Relaxed crystal structures

Al3SbAs2 (Imm2), relaxed in r2SCAN+rVV10:
{"group": "Imm2", "cell": {"a": 4.121, "b": 12.369, "c": 5.821}, "sites": [["Sb", "2a", 0, 0, 0], ["As", "4d", 0, 0.3313, 0.003], ["Al", "2b", 0.5, 0, 0.278], ["Al", "4d", 0, 0.1759, 0.7399]]}

BeAl2As2Te (P3m1), relaxed in r2SCAN+rVV10:
{"group": "P3m1", "cell": {"a": 4.006, "c": 9.789}, "sites": [["Be", "1a", 0, 0, 0], ["As", "1a", 0, 0, 0.2268], ["Al", "1b", "1/3", "2/3", 0.3083], ["As", "1b", "1/3", "2/3", 0.5618], ["Al", "1c", "2/3", "1/3", 0.6417], ["Te", "1c", "2/3", "1/3", 0.913]]}

BeAlAsTe (R3m), relaxed in r2SCAN+rVV10:
{"group": "R3m", "cell": {"a": 4.002, "c": 19.588}, "sites": [["Be", "3a", 0, 0, 0], ["As", "3a", 0, 0, 0.114], ["Al", "3a", 0, 0, 0.4871], ["Te", "3a", 0, 0, 0.6234]]}

MgAlAsTe (R3m), relaxed in r2SCAN+rVV10:
{"group": "R3m", "cell": {"a": 4.186, "c": 21.575}, "sites": [["Mg", "3a", 0, 0, 0], ["As", "3a", 0, 0, 0.1201], ["Al", "3a", 0, 0, 0.4858], ["Te", "3a", 0, 0, 0.6089]]}

BeAlAsTe (Pmn21), relaxed in r2SCAN+rVV10:
{"group": "Pmn2_1", "cell": {"a": 3.999, "b": 7.991, "c": 5.654}, "sites": [["Al", "2a", 0, 0.1121, 0], ["As", "2a", 0, 0.8655, 0.7457], ["Be", "2a", 0, 0.6341, -0.0344], ["Te", "2a", 0, 0.3811, 0.7176]]}

BeAlAsTe (Pmn21), relaxed in r2SCAN+rVV10:
{"group": "Pmn2_1", "cell": {"a": 3.997, "b": 15.98, "c": 5.654}, "sites": [["Al", "2a", 0, 0.0652, -0.0124], ["Al", "2a", 0, 0.8175, 0], ["As", "2a", 0, 0.1923, 0.7456], ["As", "2a", 0, 0.9391, 0.7389], ["Be", "2a", 0, 0.3088, 0.9625], ["Be", "2a", 0, 0.5607, 0.971], ["Te", "2a", 0, 0.4366, 0.7197], ["Te", "2a", 0, 0.6841, 0.7152]]}
